Relaxed structures: CrCo2B4

In CrCo2B4, every Cr atom was replaced by Mn, Fe or Nb. Each began in the structure of CrCo2B4, and the atoms and the lattice relaxed within its symmetry.

CrCo2B4 (Immm), relaxed in PBEsol (our DFT code):
{"group": "Immm", "cell": {"a": 2.897, "b": 2.951, "c": 12.224}, "sites": [["B", "4i", 0, 0, 0.4294], ["B", "4j", 0, 0.5, 0.3508], ["Co", "4j", 0, 0.5, 0.1843], ["Cr", "2a", 0, 0, 0]]}

CrCo2B4 (Immm), relaxed in TM (VASP):
{"group": "Immm", "cell": {"a": 2.902, "b": 2.946, "c": 12.253}, "sites": [["B", "4i", 0, 0, 0.4296], ["B", "4j", 0, 0.5, 0.3512], ["Co", "4j", 0, 0.5, 0.1848], ["Cr", "2a", 0, 0, 0]]}

CrCo2B4 (Immm), relaxed in HSE06 (our DFT code):
{"group": "Immm", "cell": {"a": 2.874, "b": 2.969, "c": 12.126}, "sites": [["B", "4i", 0, 0, 0.429], ["B", "4j", 0, 0.5, 0.3507], ["Co", "4j", 0, 0.5, 0.1844], ["Cr", "2a", 0, 0, 0]]}

CrCo2B4 (Immm), relaxed in HISS (our DFT code):
{"group": "Immm", "cell": {"a": 2.843, "b": 2.997, "c": 12.0}, "sites": [["B", "4i", 0, 0, 0.429], ["B", "4j", 0, 0.5, 0.3512], ["Co", "4j", 0, 0.5, 0.1846], ["Cr", "2a", 0, 0, 0]]}

MnCo2B4 (Immm), spin-polarized, relaxed in r2SCAN (our DFT code):
{"group": "Immm", "cell": {"a": 2.934, "b": 2.954, "c": 12.263}, "sites": [["B", "4i", 0, 0, 0.43], ["B", "4j", 0, 0.5, 0.351], ["Co", "4j", 0, 0.5, 0.1855], ["Mn", "2a", 0, 0, 0]]}

MnCo2B4 (Immm), spin-polarized, relaxed in HSE06 (our DFT code) (doubtful):
{"group": "Immm", "cell": {"a": 2.96, "b": 2.965, "c": 12.316}, "sites": [["B", "4i", 0, 0, 0.4298], ["B", "4j", 0, 0.5, 0.1488], ["Co", "4j", 0, 0.5, 0.3128], ["Mn", "2a", 0, 0, 0]]}

MnCo2B4 (Immm), spin-polarized, relaxed in HISS (our DFT code) (doubtful):
{"group": "Immm", "cell": {"a": 2.948, "b": 2.969, "c": 12.322}, "sites": [["B", "4i", 0, 0, 0.4302], ["B", "4j", 0, 0.5, 0.1488], ["Co", "4j", 0, 0.5, 0.3128], ["Mn", "2a", 0, 0, 0]]}

FeCo2B4 (Immm), spin-polarized, relaxed in PBEsol (our DFT code):
{"group": "Immm", "cell": {"a": 2.847, "b": 2.976, "c": 12.288}, "sites": [["B", "4i", 0, 0, 0.4304], ["B", "4j", 0, 0.5, 0.3511], ["Co", "4j", 0, 0.5, 0.1849], ["Fe", "2a", 0, 0, 0]]}

FeCo2B4 (Immm), spin-polarized, relaxed in HSE06 (our DFT code) (doubtful):
{"group": "Immm", "cell": {"a": 2.967, "b": 2.975, "c": 12.259}, "sites": [["B", "4i", 0, 0, 0.4306], ["B", "4j", 0, 0.5, 0.3516], ["Co", "4j", 0, 0.5, 0.1857], ["Fe", "2a", 0, 0, 0]]}

FeCo2B4 (Immm), spin-polarized, relaxed in HISS (our DFT code) (doubtful):
{"group": "Immm", "cell": {"a": 2.948, "b": 2.969, "c": 12.306}, "sites": [["B", "4i", 0, 0, 0.4314], ["B", "4j", 0, 0.5, 0.3543], ["Co", "4j", 0, 0.5, 0.1851], ["Fe", "2a", 0, 0, 0]]}

NbCo2B4 (Immm), relaxed in PBEsol (our DFT code):
{"group": "Immm", "cell": {"a": 3.024, "b": 3.102, "c": 12.375}, "sites": [["B", "4i", 0, 0, 0.4242], ["B", "4j", 0, 0.5, 0.1524], ["Co", "4j", 0, 0.5, 0.3136], ["Nb", "2a", 0, 0, 0]]}

NbCo2B4 (Immm), relaxed in TM (VASP):
{"group": "Immm", "cell": {"a": 3.019, "b": 3.106, "c": 12.405}, "sites": [["B", "4i", 0, 0, 0.4245], ["B", "4j", 0, 0.5, 0.1518], ["Co", "4j", 0, 0.5, 0.3131], ["Nb", "2a", 0, 0, 0]]}

NbCo2B4 (Immm), relaxed in HSE06 (our DFT code):
{"group": "Immm", "cell": {"a": 3.021, "b": 3.095, "c": 12.347}, "sites": [["B", "4i", 0, 0, 0.4242], ["B", "4j", 0, 0.5, 0.1528], ["Co", "4j", 0, 0.5, 0.3124], ["Nb", "2a", 0, 0, 0]]}

NbCo2B4 (Immm), relaxed in HISS (our DFT code):
{"group": "Immm", "cell": {"a": 3.006, "b": 3.079, "c": 12.288}, "sites": [["B", "4i", 0, 0, 0.4241], ["B", "4j", 0, 0.5, 0.1531], ["Co", "4j", 0, 0.5, 0.3121], ["Nb", "2a", 0, 0, 0]]}

NbCo2B4 (Immm), held on the lattice of CrCo2B4, relaxed in r2SCAN (our DFT code):
{"group": "Immm", "cell": {"a": 2.911, "b": 2.954, "c": 12.229}, "sites": [["B", "4i", 0, 0, 0.424], ["B", "4j", 0, 0.5, 0.3469], ["Co", "4j", 0, 0.5, 0.1874], ["Nb", "2a", 0, 0, 0]]}

NbCo2B4 (Immm), held on the lattice of CrCo2B4, relaxed in PBEsol (our DFT code):
{"group": "Immm", "cell": {"a": 2.897, "b": 2.951, "c": 12.224}, "sites": [["B", "4i", 0, 0, 0.4243], ["B", "4j", 0, 0.5, 0.3469], ["Co", "4j", 0, 0.5, 0.1872], ["Nb", "2a", 0, 0, 0]]}

NbCo2B4 (Immm), held on the lattice of CrCo2B4, relaxed in HSE06 (our DFT code):
{"group": "Immm", "cell": {"a": 2.874, "b": 2.969, "c": 12.127}, "sites": [["B", "4i", 0, 0, 0.4243], ["B", "4j", 0, 0.5, 0.3466], ["Co", "4j", 0, 0.5, 0.1882], ["Nb", "2a", 0, 0, 0]]}

NbCo2B4 (Immm), held on the lattice of CrCo2B4, relaxed in HISS (our DFT code):
{"group": "Immm", "cell": {"a": 2.843, "b": 2.997, "c": 12.0}, "sites": [["B", "4i", 0, 0, 0.4242], ["B", "4j", 0, 0.5, 0.3464], ["Co", "4j", 0, 0.5, 0.1885], ["Nb", "2a", 0, 0, 0]]}
